Relaxed surfaces of AlLiW2N4 (P-3m1)

Miller indices refer to the conventional cell with roughly a = 2.9 Å, c = 10.3 Å. A slab's termination, or an adsorbate's site, needn't be the most stable one. Unless it was free, the lattice is the bulk crystal's, which may come from another functional.

A (0001) slab (4 Al, 4 Li, 16 N and 8 W atoms), relaxed in r2SCAN:
32
Lattice="2.8655 0 0 0 4.9632 0 0 0 35.6006" pbc="T T F"
Li 0 4.95 7.74
N 1.433 0.813 8.763
N 0 3.322 8.803
W 0 1.668 9.986
W 1.433 4.127 10.036
N 1.433 0.835 11.442
N 0 3.303 11.457
Al 0 0.005 12.581
Al 1.433 2.479 12.586
N 0 1.653 13.72
N 1.433 4.139 13.717
W 1.433 0.827 15.157
W 0 3.31 15.155
N 0 1.655 16.387
N 1.433 4.136 16.386
Li 0 0 17.801
Li 1.433 2.482 17.8
N 1.433 0.826 19.214
N 0 3.309 19.214
W 0 1.654 20.444
W 1.433 4.135 20.446
N 1.433 0.828 21.881
N 0 3.306 21.883
Al 0 0.003 23.014
Al 1.433 2.477 23.019
N 1.433 4.142 24.143
N 0 1.646 24.159
W 1.433 0.813 25.615
W 0 3.318 25.565
N 0 1.669 26.838
N 1.433 4.123 26.797
Li 1.433 2.495 27.86

A (0001) slab (2 Al, 2 Li, 8 N and 4 W atoms), relaxed in r2SCAN with the first 8 atoms held:
16
Lattice="2.8655 0 0 -1.4328 2.4816 0 0 0 34.1878" pbc="T T F"
Al 0 0 12.585
N 0 1.654 13.72
W 1.433 0.827 15.157
N 0 1.654 16.387
Li 0 0 17.8
N 1.433 0.827 19.213
W 0 1.654 20.444
N 1.433 0.827 21.881
Li 0 0 7.601
N 1.433 0.827 8.706
W 0 1.654 9.974
N 1.433 0.827 11.433
Al 0 0 23.051
N 0 1.654 24.152
W 1.433 0.827 25.648
N 0 1.654 26.757
